Crystal record: Co7Al2 (P-3m1)

This crystal was modelled from Fe7Al2 (P-3m1; itself a constructed crystal) by replacing Fe by Co.

How was it computed?
VASP relaxed the cell in PBEsol, with PBE PAW potentials (Al, Co), a 500 eV cutoff, Gaussian smearing of 0.1 eV. That geometry also served for BEEF-vdW (VASP). A copy was also relaxed with the machine-learned potential PET-OMat-S.

Computing times, on virtual CPUs of a shared Intel Xeon server
Method | k-points | One run
PBEsol (VASP) | 10×10×5 | not given
BEEF-vdW (VASP) | 10×10×5 | not given
PET-OMat-S | n/a | under 1 s on 1 CPU
PBEsol+DMFT (w2dynamics) | 12×12×6 | 15 min on 16 CPUs
One run is the wall time to compute the 9-atom cell from scratch, at fixed geometry with those k-points, plus any analysis of its bands, orbitals and charges, which differs between methods. DMFT's k-points and times are for primitive cells, which can have fewer atoms, and one run covers its bands and all the iterations of its loop.

BEEF-vdW is a GGA with nonlocal correlation for dispersion forces, fitted with surface chemistry in mind. The density of states is a broadened average over interpolated bands, and can be 20% or more from the value at the Fermi level itself. The spins were started parallel, and another order may lie lower.

Where are the atoms?
Trigonal, P-3m1 (No. 164), with a = 3.948 Å, c = 7.285 Å
Al 2d (2/3, 1/3, 0.218)
Co 1a (0, 0, 0), 2c (0, 0, 0.334), 2d (1/3, 2/3, 0.113), 2d (1/3, 2/3, 0.450)

What does the calculation predict?
Property | Method and value
Formation energy (eV/atom) | PBEsol gives −0.165, PET-OMat-S gives −0.180
Spin moment per atom (μB) | PBEsol gives 1.07, BEEF-vdW gives 1.08
Volume per atom (Å³) | PBEsol gives 10.92, PET-OMat-S gives 11.35
Bulk modulus (GPa) | PET-OMat-S gives 178
Density of states at E_F (states/eV per atom) | PBEsol gives 1.33, BEEF-vdW gives 1.22

It has no band gap in PBEsol, and the states at the Fermi level are mainly Co d. Dynamical mean-field theory (PBEsol+DMFT in w2dynamics; U = 7.3 eV and J = 0.88 eV on Co d) describes the paramagnet at 600 K. Such results depend on U and J. The paramagnet is a metal whose quasiparticles are damped, so its mass enhancement is rough. It has a mass enhancement of 3.3 and unscreened d moments of up to 1.5 μB.

What is known of its stability?
At 0 K, PET-OMat-S finds no imaginary vibration in a supercell of 36 atoms.